Relaxed structures from a DFT study of these cases:
- Ge on Si's site with added H near the interface of amorphous SiO2 on amorphous InGaZnO4 (model 2)
- Ge on Si's site near the interface of amorphous SiO2 on amorphous InGaZnO4 (model 2)

They can include metastable forms and reference structures, such as a clean host or a free molecule. Learned potentials proposed many of the starting structures, and made any amorphous part.

A periodic cell (Ga20GeIn20O150Si34Zn20, charge -1, net moment 1 μB), relaxed in r2SCAN:
245
Lattice="11 0 0 0 11 0 0 0 26.7144" pbc="T T T"
O 6.99 1.464 0.143
In 8.43 5.831 0.14
O 3.505 9.048 0.141
In 10.991 9.024 0.065
Zn 9.025 1.143 0.233
O 7.245 3.976 0.536
Zn 10.716 3.506 0.625
O 6.712 6.947 0.746
O 6.789 9.521 0.916
O 9.743 10.525 0.991
Zn 5.929 0.237 1.085
Ga 2.539 10.516 1.105
Zn 2.653 7.555 1.244
O 9.707 7.763 1.253
Zn 2.34 2.538 1.747
O 3.952 6.235 1.679
O 4.221 0.04 1.798
O 9.519 2.39 1.772
O 1.426 9.168 1.804
O 1.01 4.054 2.019
O 9.077 5.31 2.116
O 1.611 0.837 2.151
In 8.481 9.209 2.267
Zn 10.685 6.555 2.384
Zn 10.548 0.72 2.454
In 7.882 3.425 2.584
In 5.71 6.658 2.592
O 3.565 3.33 2.921
O 1.479 6.828 2.929
In 2.835 5.233 3.186
O 6.584 1.954 3.307
O 7.466 7.628 3.457
Ga 4.546 10.245 3.467
O 8.926 10.804 3.535
O 6.733 5.051 3.639
Ga 1.615 8.58 3.639
O 3.519 8.739 3.694
In 0.053 3.614 3.819
O 6.35 10.174 3.751
Ga 8.473 5.964 3.86
Zn 4.809 2.381 4.005
O 0.144 1.63 4.24
Zn 1.899 0.819 4.273
Ga 7.344 0.653 4.428
O 9.119 4.057 4.408
O 4.426 6.247 4.414
O 10.054 6.734 4.425
O 3.843 0.619 4.481
O 0.899 10.006 4.612
O 1.552 4.634 5.071
Zn 6.872 8.668 5.115
Zn 10.069 0.087 5.151
Ga 5.715 5.129 5.33
Ga 3.706 7.702 5.454
O 1.784 7.773 5.536
O 8.615 1.339 5.64
O 4.56 3.62 5.583
O 5.014 9.003 5.957
Ga 2.761 3.599 6.129
In 0.241 6.321 6.119
O 6.642 6.722 6.12
O 8.292 9.566 6.1
O 6.163 0.957 6.215
O 2.345 1.782 6.276
In 9.018 3.236 6.418
O 7.022 4.214 6.417
In 4.284 0.073 6.502
Ga 1.073 9.469 6.459
O 10.966 10.959 6.931
O 3.97 6.658 7.029
O 9.535 5.296 7.133
Zn 7.842 0.378 7.282
Zn 6.131 2.673 7.266
Ga 7.717 5.784 7.33
O 2.674 9.878 7.252
Ga 0.876 1.47 7.416
O 10.876 3.007 7.413
O 10.858 8.303 7.437
Zn 5.558 7.739 7.487
Ga 9.041 8.829 7.572
O 2.806 4.092 7.89
O 8.03 2.255 8.136
O 1.06 6.081 8.185
Ga 2.962 5.928 8.357
O 8.193 7.396 8.36
O 4.411 0.614 8.574
Zn 10.97 4.502 8.653
O 8.368 10.119 8.783
Zn 3.332 2.483 8.862
O 5.402 3.047 9.011
O 1.65 1.42 9.092
O 7.174 5.242 9.082
O 5.412 8.73 9.052
Ga 0.657 7.8 9.218
In 3.531 9.702 9.155
O 2.571 7.733 9.539
Ga 8.587 2.693 9.814
O 4.146 5.723 9.816
Ga 8.706 6.17 9.815
Ga 5.641 4.627 9.929
O 0.5 9.563 10.017
Zn 9.839 10.571 10.001
O 9.949 1.504 10.183
O 9.482 4.378 10.151
O 10.329 7.055 10.244
In 7.046 8.956 10.277
In 5.263 1.319 10.424
Ga 0.683 1.994 10.523
O 3.672 2.622 10.846
O 1.035 3.806 10.858
O 3.496 10.595 11.04
O 7.353 2.156 11.12
Ga 3.687 7.075 11.11
O 7.882 7.134 11.178
O 6.107 10.612 11.325
O 8.753 9.752 11.531
Ga 2.743 3.913 11.654
In 1.569 10.115 11.716
O 5.883 4.728 11.77
Zn 10.566 4.681 11.902
O 5.29 7.841 11.858
O 0.904 1.096 12.105
O 2.973 5.687 12.238
In 9.666 7.946 12.239
O 2.697 8.264 12.259
In 7.665 0.407 12.431
Zn 6.917 3.384 12.688
In 4.407 9.634 12.718
In 6.688 6.417 12.756
O 10.77 6.293 12.87
Zn 1.468 7.031 13.146
O 0.311 9.056 13.293
O 2.626 3.414 13.434
O 6.206 1.816 13.521
O 8.113 4.767 13.477
O 10.341 3.456 13.618
O 8.161 7.598 13.831
O 2.462 10.482 13.779
O 8.942 0.752 13.929
In 0.972 2.115 13.884
In 3.498 5.086 14.246
O 5.569 10.442 14.193
O 5.307 6.227 14.427
Si 1.161 9.847 14.46
Si 9.175 4.124 14.554
Si 5.587 0.954 14.754
O 0.198 0.07 14.971
O 2.189 6.497 15.077
O 4.129 1.532 15.201
Si 9.564 10.982 15.166
O 8.193 3.128 15.392
Si 8.18 8.117 15.358
O 9 9.494 15.356
O 4.043 8.23 15.646
O 1.641 2.507 15.742
Si 5.323 7.24 15.725
O 1.453 8.917 15.745
O 9.87 5.011 15.753
O 6.62 8.16 15.827
Si 2.53 7.761 16.047
O 6.499 1.041 16.115
Si 3.172 2.425 16.123
O 3.921 3.982 16.158
Ge 7.968 1.854 16.54
O 8.881 7.234 16.5
O 9.312 0.766 16.555
O 5.131 6.22 16.976
Si 9.419 5.839 17.073
Si 4.688 4.738 17.432
O 2.534 7.507 17.631
O 3.191 1.955 17.66
O 5.959 3.889 17.882
O 8.264 5.087 17.924
O 10.584 6.179 18.149
O 8.03 2.437 18.172
O 0.774 0.778 18.393
Si 7.43 3.873 18.576
O 3.668 4.819 18.658
Si 2.038 1.776 18.77
O 1.407 3.187 19.246
Si 2.572 7.922 19.192
O 9.885 9.775 19.244
Si 10.873 0.055 19.546
O 2.997 9.458 19.452
Si 10.859 6.55 19.71
O 1.131 7.538 19.793
O 2.909 1.089 19.957
O 3.647 7.046 20.002
O 7.39 3.966 20.18
Si 3.797 5.456 20.15
O 9.944 1.143 20.33
O 9.685 7.427 20.425
O 0.12 5.143 20.494
Si 2.572 10.614 20.519
Si 1.256 3.987 20.647
Si 9.297 8.995 20.591
O 0.974 10.517 20.621
O 5.243 5.266 20.768
O 7.705 9.061 20.949
O 2.645 4.745 21.021
Si 6.483 4.49 21.417
O 7.777 0.556 21.848
Si 9.401 0.602 21.769
O 0.989 2.86 21.774
O 9.83 9.99 21.817
O 3.21 10.501 21.969
Si 7.248 10.034 22.202
O 5.87 3.252 22.251
O 7.298 5.516 22.324
O 5.658 9.889 22.303
O 10.035 1.526 22.924
Si 4.412 10.618 23.021
Si 0.46 2.27 23.177
O 4.898 1.109 23.395
O 9.606 5.021 23.415
O 8.803 7.443 23.375
Si 5.317 2.643 23.625
Si 8.255 5.92 23.562
O 7.86 9.783 23.689
O 1.381 1.223 24.02
O 3.955 3.37 24.18
O 0.459 3.493 24.21
O 0.939 6.012 24.274
Si 8.869 8.711 24.386
O 3.884 9.915 24.361
Si 10.771 4.907 24.508
O 6.475 2.855 24.749
O 3.219 7.355 24.792
O 10.317 9.195 24.831
O 7.576 5.689 24.977
Si 2.058 6.383 25.387
Si 3.994 8.667 25.374
O 5.578 8.344 25.453
Si 1.21 1.27 25.653
Si 3.466 3.529 25.716
O 8.147 8.262 25.789
O 2.757 4.967 25.902
O 10.239 4.911 26.056
O 10.786 1.832 26.181
O 2.383 2.368 26.237
O 1.543 10.812 26.253
Si 6.382 2.931 26.376
O 1.302 7.157 26.584
Si 6.73 8.295 26.558
O 4.77 3.19 26.658

A periodic cell (Ga20GeIn20O150Si34Zn20), relaxed in r2SCAN:
245
Lattice="11 0 0 0 11 0 0 0 26.7144" pbc="T T T"
In 8.415 5.811 0.118
In 10.988 9.037 0.068
O 3.513 9.057 0.148
Zn 9.025 1.161 0.237
O 6.988 1.465 0.16
O 7.245 3.968 0.543
Zn 10.725 3.517 0.616
O 6.711 6.929 0.749
O 6.782 9.501 0.914
Zn 5.899 0.2 1.006
O 9.739 10.544 0.998
Ga 2.538 10.522 1.105
Zn 2.656 7.564 1.235
O 9.715 7.797 1.283
Zn 2.351 2.546 1.724
O 3.95 6.242 1.683
O 4.221 0.053 1.795
O 9.537 2.411 1.792
O 1.432 9.176 1.81
O 1.017 4.071 2.017
O 9.079 5.326 2.11
O 1.618 0.848 2.159
In 8.475 9.229 2.265
Zn 10.693 6.566 2.369
Zn 10.557 0.724 2.451
In 7.885 3.435 2.586
In 5.712 6.659 2.589
O 1.479 6.834 2.937
O 3.536 3.328 2.951
In 2.827 5.24 3.179
O 6.593 1.991 3.351
O 7.461 7.639 3.457
Ga 4.553 10.26 3.46
O 8.926 10.815 3.541
O 6.741 5.064 3.64
Ga 1.621 8.588 3.636
O 3.525 8.752 3.701
In 0.044 3.606 3.79
Ga 8.478 5.981 3.847
O 6.354 10.186 3.756
Zn 4.809 2.392 4.012
O 0.149 1.636 4.248
Zn 1.907 0.829 4.265
Ga 7.348 0.665 4.431
O 9.132 4.068 4.408
O 4.426 6.253 4.409
O 10.054 6.741 4.43
O 3.849 0.625 4.485
O 0.906 10.012 4.612
Zn 10.073 0.093 5.149
O 1.529 4.637 5.069
Zn 6.872 8.679 5.112
Ga 5.715 5.137 5.326
Ga 3.708 7.711 5.448
O 1.782 7.774 5.539
O 8.62 1.344 5.648
O 4.553 3.638 5.588
O 5.019 9.008 5.961
Ga 2.751 3.612 6.123
In 0.237 6.327 6.116
O 6.64 6.726 6.116
O 8.292 9.572 6.099
O 6.165 0.962 6.223
O 2.347 1.794 6.274
In 9.021 3.243 6.415
O 7.026 4.219 6.405
In 4.291 0.073 6.502
Ga 1.075 9.476 6.455
O 10.969 10.964 6.927
O 3.969 6.663 7.02
O 9.538 5.302 7.12
O 2.677 9.883 7.249
Zn 7.847 0.384 7.285
Zn 6.136 2.682 7.26
Ga 7.721 5.788 7.318
Ga 0.875 1.477 7.408
O 10.876 3.014 7.411
O 10.855 8.312 7.431
Zn 5.56 7.739 7.482
Ga 9.038 8.834 7.571
O 2.794 4.105 7.885
O 8.027 2.264 8.133
O 1.052 6.086 8.169
Ga 2.956 5.943 8.348
O 8.192 7.397 8.346
O 4.412 0.616 8.572
Zn 10.981 4.5 8.663
O 8.359 10.119 8.783
Zn 3.325 2.494 8.852
O 5.392 3.058 8.995
O 5.408 8.729 9.045
O 1.651 1.424 9.081
O 7.171 5.245 9.064
Ga 0.646 7.808 9.211
In 3.532 9.705 9.151
O 2.559 7.738 9.523
Ga 8.582 2.692 9.814
O 4.145 5.739 9.801
Ga 8.698 6.171 9.806
Ga 5.637 4.638 9.915
O 0.478 9.566 10.014
Zn 9.816 10.576 10.018
O 9.475 4.379 10.14
O 9.949 1.507 10.167
O 10.319 7.056 10.228
In 7.03 8.956 10.282
In 5.266 1.338 10.411
Ga 0.682 1.993 10.512
O 3.67 2.626 10.833
O 1.031 3.811 10.829
O 3.479 10.586 11.033
O 7.339 2.151 11.108
Ga 3.683 7.072 11.109
O 7.87 7.134 11.163
O 6.087 10.623 11.298
O 8.723 9.749 11.53
Ga 2.733 3.91 11.647
O 5.886 4.731 11.748
In 1.554 10.113 11.708
O 5.285 7.853 11.848
Zn 10.559 4.675 11.898
O 0.905 1.1 12.092
O 2.975 5.679 12.229
In 9.652 7.945 12.234
O 2.686 8.255 12.245
In 7.614 0.393 12.453
Zn 6.918 3.39 12.679
In 6.679 6.416 12.75
In 4.38 9.631 12.724
O 10.766 6.296 12.848
Zn 1.463 7.024 13.145
O 0.298 9.057 13.269
O 2.605 3.409 13.42
O 8.114 4.774 13.448
O 6.179 1.836 13.504
O 10.338 3.465 13.602
O 8.151 7.595 13.814
O 2.454 10.468 13.764
O 8.945 0.764 13.89
In 0.953 2.111 13.88
O 5.588 10.46 14.152
In 3.479 5.071 14.251
O 5.29 6.214 14.406
Si 1.146 9.841 14.446
Si 9.167 4.133 14.54
Si 5.574 0.966 14.744
O 0.185 0.07 14.945
O 2.175 6.493 15.062
Si 9.548 10.993 15.14
O 4.11 1.518 15.193
Si 8.168 8.12 15.342
O 8.967 9.511 15.316
O 8.18 3.129 15.357
O 4.03 8.226 15.611
O 1.627 2.499 15.731
O 9.852 5.021 15.738
Si 5.306 7.23 15.705
O 1.435 8.908 15.725
O 6.607 8.145 15.804
Si 2.519 7.759 16.034
O 6.494 1.052 16.095
Si 3.155 2.412 16.123
O 3.902 3.971 16.148
O 9.303 0.779 16.525
Ge 7.962 1.87 16.526
O 8.891 7.256 16.481
O 5.102 6.212 16.953
Si 9.404 5.852 17.062
Si 4.672 4.73 17.424
O 2.532 7.514 17.616
O 3.172 1.945 17.657
O 5.948 3.882 17.859
O 8.23 5.11 17.895
O 10.564 6.175 18.145
O 8.037 2.458 18.152
O 0.76 0.776 18.4
Si 7.417 3.887 18.559
O 3.66 4.811 18.654
Si 2.026 1.77 18.777
O 1.399 3.183 19.249
Si 2.564 7.922 19.182
O 9.871 9.776 19.254
O 2.986 9.457 19.447
Si 10.862 0.052 19.557
Si 10.848 6.548 19.705
O 1.121 7.534 19.775
O 2.899 1.084 19.961
O 3.64 7.044 19.985
Si 3.786 5.455 20.145
O 7.376 3.975 20.163
O 9.937 1.14 20.346
O 9.679 7.426 20.428
O 0.108 5.142 20.49
Si 2.564 10.608 20.521
Si 1.246 3.989 20.646
Si 9.29 8.992 20.601
O 0.966 10.511 20.628
O 5.23 5.266 20.77
O 2.634 4.75 21.019
O 7.698 9.056 20.963
Si 6.478 4.496 21.408
Si 9.398 0.597 21.785
O 0.981 2.868 21.78
O 9.824 9.984 21.83
O 7.774 0.551 21.873
O 3.202 10.491 21.972
Si 7.243 10.029 22.215
O 5.879 3.259 22.256
O 7.302 5.523 22.306
O 5.653 9.889 22.315
O 10.037 1.52 22.94
Si 4.404 10.622 23.02
Si 0.458 2.272 23.181
O 4.882 1.117 23.389
O 9.6 5.006 23.416
O 8.817 7.432 23.384
Si 5.314 2.646 23.622
Si 8.252 5.913 23.552
O 7.847 9.765 23.706
O 1.384 1.23 24.029
O 3.957 3.379 24.186
O 0.46 3.492 24.224
O 0.93 6.018 24.281
Si 8.869 8.701 24.391
O 3.887 9.927 24.373
Si 10.767 4.906 24.505
O 6.467 2.842 24.758
O 3.207 7.364 24.802
O 10.31 9.202 24.844
O 7.559 5.675 24.961
Si 2.048 6.388 25.392
Si 3.993 8.671 25.374
O 5.575 8.333 25.456
Si 1.208 1.278 25.657
Si 3.465 3.539 25.718
O 8.154 8.232 25.798
O 2.75 4.974 25.912
O 10.234 4.918 26.058
O 10.788 1.84 26.197
O 2.383 2.375 26.252
O 1.536 10.819 26.263
Si 6.374 2.928 26.38
O 1.293 7.16 26.596
Si 6.73 8.274 26.553
O 4.765 3.196 26.67

A periodic cell (Ga20GeIn20O150Si34Zn20), relaxed in r2SCAN:
245
Lattice="11 0 0 0 11 0 0 0 26.7144" pbc="T T T"
In 8.383 5.699 0.037
In 10.986 9.036 0.065
O 3.513 9.077 0.097
Zn 9.016 1.145 0.22
O 6.977 1.385 0.162
O 7.245 3.882 0.499
Zn 10.731 3.489 0.599
O 6.735 6.847 0.748
Zn 5.87 0.093 0.937
O 6.778 9.414 0.941
O 9.735 10.551 1.017
Ga 2.543 10.525 1.085
Zn 2.668 7.581 1.203
O 9.759 7.836 1.334
Zn 2.353 2.567 1.694
O 3.961 6.277 1.696
O 4.222 0.036 1.796
O 9.534 2.407 1.79
O 1.455 9.174 1.804
O 1.007 4.087 2.006
O 1.624 0.862 2.145
O 9.059 5.325 2.075
Zn 10.713 6.535 2.328
In 8.497 9.233 2.282
Zn 10.561 0.739 2.436
In 7.884 3.439 2.572
In 5.728 6.679 2.594
O 3.513 3.34 2.963
O 1.479 6.838 2.953
In 2.839 5.264 3.181
O 6.594 2.032 3.394
O 7.462 7.658 3.485
Ga 4.545 10.282 3.479
Ga 1.606 8.601 3.629
O 8.924 10.822 3.574
O 6.744 5.082 3.657
O 3.507 8.779 3.727
In 0.05 3.631 3.787
Ga 8.487 5.992 3.824
O 6.343 10.208 3.791
Zn 4.804 2.425 4.022
Zn 1.907 0.835 4.224
O 0.165 1.66 4.248
Ga 7.353 0.683 4.431
O 9.134 4.077 4.403
O 4.428 6.281 4.424
O 10.058 6.737 4.426
O 3.834 0.658 4.492
O 0.897 10.032 4.614
O 1.524 4.653 5.093
Zn 6.853 8.703 5.141
Zn 10.088 0.162 5.154
Ga 5.718 5.173 5.342
Ga 3.689 7.74 5.451
O 4.552 3.67 5.61
O 1.757 7.804 5.558
O 8.601 1.368 5.668
O 4.985 9.047 5.977
Ga 2.749 3.638 6.148
In 0.232 6.346 6.118
O 6.616 6.764 6.165
O 8.224 9.619 6.191
O 6.131 1 6.274
O 2.36 1.82 6.346
In 9.002 3.273 6.416
O 7.019 4.261 6.447
In 4.25 0.121 6.522
Ga 1.061 9.505 6.461
O 10.958 0.001 6.941
O 3.929 6.701 7.033
O 9.524 5.332 7.133
Zn 7.812 0.408 7.303
Zn 6.109 2.723 7.277
O 2.646 9.93 7.282
O 10.849 3.034 7.436
Ga 7.709 5.83 7.361
Ga 0.866 1.506 7.453
Zn 5.507 7.786 7.498
O 10.845 8.364 7.479
Ga 9.035 8.883 7.624
O 2.78 4.145 7.911
O 8.014 2.287 8.158
O 1.026 6.129 8.203
Ga 2.93 5.983 8.367
O 8.201 7.433 8.382
O 4.351 0.681 8.603
Zn 10.935 4.548 8.652
Zn 3.279 2.539 8.888
O 8.353 10.139 8.883
O 5.393 3.116 9.031
O 5.354 8.798 9.048
O 7.157 5.32 9.13
O 1.606 1.466 9.153
In 3.474 9.773 9.194
Ga 0.628 7.86 9.254
O 2.533 7.793 9.556
Ga 8.576 2.759 9.822
O 4.139 5.806 9.812
Ga 8.688 6.261 9.861
Ga 5.617 4.695 9.959
O 0.459 9.621 10.089
Zn 9.818 10.648 10.074
O 9.923 1.573 10.241
O 9.461 4.451 10.153
O 10.313 7.127 10.305
In 6.972 9.025 10.28
In 5.25 1.399 10.398
Ga 0.658 2.041 10.599
O 3.664 2.692 10.871
O 0.999 3.857 10.893
O 7.35 2.223 11.147
Ga 3.666 7.126 11.123
O 3.447 10.642 11.091
O 7.886 7.308 11.201
O 6.08 10.694 11.274
Ga 2.698 3.957 11.692
O 8.789 9.95 11.727
O 5.879 4.815 11.8
In 1.526 10.174 11.794
Zn 10.519 4.75 11.924
O 5.276 7.931 11.85
O 0.838 1.157 12.206
O 3.002 5.724 12.251
In 9.677 8.027 12.337
O 2.674 8.295 12.278
In 7.596 0.444 12.465
Zn 6.987 3.503 12.665
In 6.695 6.545 12.777
In 4.34 9.665 12.773
O 10.781 6.344 12.908
Zn 1.495 7.03 13.2
O 8.23 4.984 13.267
O 0.303 9.115 13.343
O 2.549 3.485 13.462
O 6.473 1.829 13.588
O 10.236 3.484 13.655
O 2.461 10.482 13.841
O 8.178 7.755 13.891
In 0.9 2.199 13.997
O 5.664 10.503 14.118
In 3.558 5.097 14.261
O 5.347 6.294 14.424
Si 9.115 4.338 14.508
Si 1.158 9.853 14.546
Si 5.641 0.987 14.759
O 4.165 1.587 15.032
O 0.22 0.048 15.135
O 2.233 6.489 15.064
O 7.854 3.566 15.246
O 9.142 1.296 15.412
Si 8.207 8.274 15.433
O 8.887 9.739 15.407
O 9.831 5.121 15.75
O 4.065 8.229 15.692
O 1.72 2.518 15.789
Si 5.366 7.26 15.768
O 1.46 8.862 15.777
O 6.646 8.201 15.896
Si 9.816 10.941 16.017
O 6.469 1.17 16.149
Si 3.266 2.415 16.104
O 4.037 3.963 16.097
Si 2.555 7.723 16.087
Ge 7.901 2.155 16.274
O 9.013 7.399 16.512
O 5.212 6.186 16.965
Si 9.44 5.963 17.108
Si 4.793 4.69 17.405
O 3.403 1.902 17.607
O 2.543 7.391 17.642
O 9.898 10.964 17.571
O 6.071 3.829 17.828
O 8.301 2.593 17.9
O 8.227 5.253 17.919
O 1.033 0.704 18.241
O 10.611 6.171 18.193
Si 7.555 3.905 18.51
O 3.748 4.745 18.599
Si 2.227 1.661 18.726
Si 10.777 10.88 19.085
O 1.611 3.085 19.202
Si 2.636 7.816 19.213
O 9.976 9.379 19.305
O 3.059 9.345 19.418
Si 10.941 6.422 19.784
O 3.071 0.961 19.92
O 1.24 7.37 19.867
O 3.777 6.962 19.954
O 9.902 0.91 20.067
O 7.519 3.841 20.117
Si 3.906 5.374 20.096
O 0.939 10.461 20.333
O 0.23 4.961 20.448
Si 2.522 10.519 20.43
Si 1.417 3.864 20.598
O 5.379 5.149 20.629
O 9.796 7.192 20.636
Si 9.412 8.786 20.691
O 2.776 4.672 20.993
O 7.8 8.864 21.038
Si 6.595 4.4 21.343
Si 9.506 0.452 21.568
O 1.193 2.751 21.745
O 7.874 0.422 21.755
O 9.928 9.867 21.848
O 3.127 10.364 21.92
O 5.954 3.215 22.235
O 7.375 5.477 22.224
O 5.679 9.879 22.199
Si 7.29 9.946 22.162
O 10.123 1.458 22.685
Si 4.389 10.557 22.894
Si 0.51 2.179 23.078
O 4.816 1.08 23.255
O 9.626 4.969 23.372
O 8.854 7.392 23.407
Si 8.282 5.874 23.497
Si 5.314 2.574 23.556
O 7.808 9.71 23.703
O 1.367 1.147 24.013
O 0.443 3.403 24.131
O 3.978 3.337 24.152
O 0.959 5.937 24.277
O 3.958 9.87 24.295
Si 8.86 8.68 24.387
Si 10.787 4.825 24.453
O 6.447 2.707 24.731
O 3.204 7.335 24.798
O 7.543 5.598 24.884
O 10.283 9.217 24.863
Si 4.008 8.648 25.333
Si 2.06 6.343 25.388
O 5.576 8.265 25.48
Si 1.185 1.25 25.627
Si 3.474 3.492 25.678
O 8.165 8.165 25.802
O 2.786 4.936 25.906
O 10.233 4.845 26.008
O 10.771 1.82 26.183
O 2.365 2.352 26.219
Si 6.36 2.834 26.347
O 1.509 10.803 26.268
O 4.758 3.125 26.649
O 1.299 7.114 26.595
Si 6.745 8.198 26.558

A periodic cell (Ga20GeIn20O150Si34Zn20), relaxed in HSE06:
245
Lattice="11 0 0 0 11 0 0 0 26.7144" pbc="T T T"
O 6.953 1.415 0.138
In 8.359 5.707 0.08
In 10.997 9.044 0.083
O 3.527 9.071 0.124
Zn 9.014 1.148 0.21
O 7.225 3.909 0.541
Zn 10.71 3.511 0.625
O 6.729 6.885 0.744
Zn 5.877 0.115 0.947
O 6.808 9.448 0.921
O 9.747 10.555 0.992
Ga 2.544 10.539 1.105
Zn 2.683 7.58 1.226
O 9.773 7.854 1.343
Zn 2.336 2.58 1.734
O 3.981 6.272 1.712
O 4.229 0.031 1.802
O 9.497 2.397 1.753
O 1.464 9.185 1.809
O 0.982 4.078 2.036
O 9.06 5.33 2.074
O 1.634 0.866 2.157
Zn 10.721 6.548 2.347
In 8.507 9.237 2.271
Zn 10.557 0.754 2.434
In 7.899 3.428 2.599
In 5.744 6.662 2.597
O 1.506 6.843 2.94
O 3.517 3.358 2.971
In 2.863 5.277 3.201
O 6.603 2.024 3.393
O 7.474 7.645 3.458
Ga 4.557 10.277 3.481
O 8.924 10.819 3.541
O 6.761 5.076 3.646
Ga 1.64 8.598 3.636
O 3.534 8.772 3.73
In 0.085 3.631 3.84
Ga 8.496 5.985 3.815
O 6.351 10.2 3.779
Zn 4.803 2.413 4.023
O 0.152 1.652 4.226
Zn 1.908 0.832 4.269
Ga 7.356 0.671 4.429
O 9.151 4.057 4.383
O 4.447 6.275 4.421
O 10.079 6.702 4.413
O 3.856 0.636 4.51
O 0.919 10.016 4.614
Zn 10.085 0.113 5.144
O 1.546 4.662 5.086
Zn 6.881 8.689 5.12
Ga 5.736 5.151 5.331
Ga 3.716 7.726 5.462
O 1.787 7.791 5.543
O 4.561 3.673 5.589
O 8.618 1.344 5.65
O 5.028 9.016 5.979
Ga 2.769 3.639 6.139
In 0.249 6.356 6.112
O 6.638 6.722 6.137
O 8.301 9.571 6.114
O 6.166 0.968 6.255
O 2.34 1.833 6.271
In 9.01 3.243 6.394
O 7.043 4.222 6.409
In 4.311 0.07 6.521
Ga 1.093 9.496 6.461
O 10.997 10.987 6.915
O 3.952 6.692 7.037
O 9.544 5.311 7.088
Zn 7.855 0.383 7.29
Zn 6.158 2.69 7.282
Ga 7.733 5.79 7.323
O 2.694 9.895 7.264
Ga 0.88 1.507 7.407
O 10.857 3.024 7.383
O 10.869 8.336 7.438
Zn 5.553 7.74 7.498
Ga 9.048 8.836 7.581
O 2.81 4.13 7.897
O 8.044 2.272 8.141
O 1.043 6.099 8.164
O 8.215 7.39 8.339
Ga 2.948 5.965 8.365
O 4.406 0.621 8.591
Zn 10.918 4.535 8.602
O 8.368 10.112 8.794
Zn 3.319 2.519 8.88
O 5.402 3.072 9.013
O 1.635 1.474 9.085
O 7.168 5.267 9.068
O 5.42 8.741 9.06
Ga 0.641 7.821 9.222
In 3.546 9.701 9.164
O 2.549 7.74 9.534
Ga 8.592 2.696 9.822
O 4.148 5.757 9.812
Ga 8.687 6.193 9.819
Ga 5.639 4.657 9.922
O 0.476 9.573 10.037
Zn 9.812 10.58 10.04
O 9.476 4.393 10.128
O 9.95 1.513 10.194
O 10.303 7.081 10.232
In 7.031 8.983 10.293
In 5.281 1.355 10.403
Ga 0.681 1.993 10.54
O 3.698 2.636 10.856
O 1.038 3.787 10.908
O 3.464 10.553 11.042
O 7.349 2.157 11.118
Ga 3.672 7.062 11.135
O 7.852 7.156 11.171
O 6.087 10.647 11.288
O 8.707 9.753 11.545
Ga 2.74 3.889 11.691
O 5.913 4.749 11.749
In 1.549 10.101 11.725
Zn 10.559 4.671 11.913
O 5.264 7.853 11.877
O 0.916 1.091 12.114
In 9.635 7.951 12.244
O 2.988 5.661 12.254
O 2.669 8.241 12.256
In 7.601 0.401 12.46
Zn 6.914 3.393 12.691
In 4.359 9.621 12.729
O 10.748 6.308 12.835
In 6.668 6.427 12.76
Zn 1.444 7.023 13.168
O 0.291 9.049 13.279
O 6.187 1.83 13.519
O 2.62 3.407 13.464
O 8.106 4.754 13.496
O 10.332 3.446 13.619
O 8.137 7.587 13.824
O 2.443 10.449 13.773
O 8.903 0.696 13.928
In 0.957 2.115 13.891
O 5.56 10.461 14.139
In 3.475 5.078 14.276
O 5.285 6.21 14.421
Si 1.135 9.832 14.455
Si 9.167 4.105 14.566
Si 5.57 0.956 14.746
O 0.171 0.054 14.953
O 2.172 6.493 15.071
O 4.117 1.523 15.202
Si 9.54 10.944 15.166
O 8.21 3.088 15.394
Si 8.159 8.088 15.358
O 9.003 9.449 15.355
O 4.027 8.217 15.625
O 1.631 2.47 15.741
Si 5.302 7.224 15.718
O 1.433 8.9 15.731
O 9.867 4.99 15.755
O 6.597 8.145 15.81
Si 2.516 7.757 16.042
O 6.49 1.02 16.093
Si 3.158 2.406 16.131
O 3.891 3.97 16.164
Ge 7.955 1.822 16.541
O 8.839 7.19 16.491
O 9.283 0.722 16.551
O 5.1 6.205 16.961
Si 9.41 5.814 17.077
Si 4.679 4.722 17.43
O 2.527 7.502 17.619
O 3.182 1.937 17.663
O 5.964 3.879 17.832
O 8.275 5.045 17.929
O 10.569 6.181 18.142
O 8.002 2.402 18.168
O 0.776 0.772 18.411
Si 7.415 3.845 18.562
O 3.691 4.798 18.675
Si 2.043 1.76 18.786
Si 2.571 7.912 19.181
O 1.422 3.173 19.261
O 9.891 9.773 19.253
O 2.991 9.447 19.433
Si 10.88 0.046 19.562
Si 10.858 6.543 19.702
O 1.136 7.518 19.779
O 2.918 1.067 19.962
O 3.653 7.042 19.98
O 7.343 3.939 20.16
Si 3.796 5.457 20.158
O 9.954 1.131 20.346
O 9.698 7.426 20.425
O 0.115 5.133 20.477
Si 2.58 10.592 20.513
Si 1.256 3.989 20.648
Si 9.31 8.99 20.594
O 0.984 10.503 20.629
O 5.228 5.276 20.804
O 2.635 4.76 21.021
O 7.721 9.053 20.956
Si 6.477 4.487 21.409
Si 9.417 0.59 21.783
O 0.99 2.877 21.786
O 9.841 9.979 21.824
O 7.798 0.54 21.881
O 3.228 10.454 21.955
Si 7.275 10.016 22.215
O 5.881 3.26 22.266
O 7.334 5.511 22.274
O 5.686 9.883 22.307
O 10.052 1.517 22.934
Si 4.428 10.604 23
Si 0.466 2.276 23.181
O 4.876 1.107 23.36
O 9.611 4.999 23.415
O 8.83 7.413 23.385
Si 8.261 5.898 23.532
Si 5.306 2.63 23.614
O 7.872 9.742 23.705
O 1.388 1.236 24.03
O 3.953 3.361 24.179
O 0.462 3.491 24.225
O 0.936 6.011 24.291
Si 8.885 8.675 24.396
O 3.929 9.909 24.356
Si 10.772 4.904 24.507
O 6.452 2.808 24.756
O 3.218 7.362 24.79
O 7.541 5.645 24.922
O 10.318 9.176 24.863
Si 2.062 6.39 25.388
Si 4.013 8.662 25.364
O 5.588 8.306 25.471
Si 1.208 1.289 25.655
Si 3.463 3.536 25.706
O 8.17 8.19 25.796
O 2.776 4.981 25.9
O 10.22 4.912 26.051
O 10.787 1.842 26.188
O 2.37 2.395 26.249
O 1.547 10.838 26.265
Si 6.35 2.877 26.375
O 1.319 7.16 26.593
Si 6.753 8.229 26.554
O 4.751 3.174 26.662
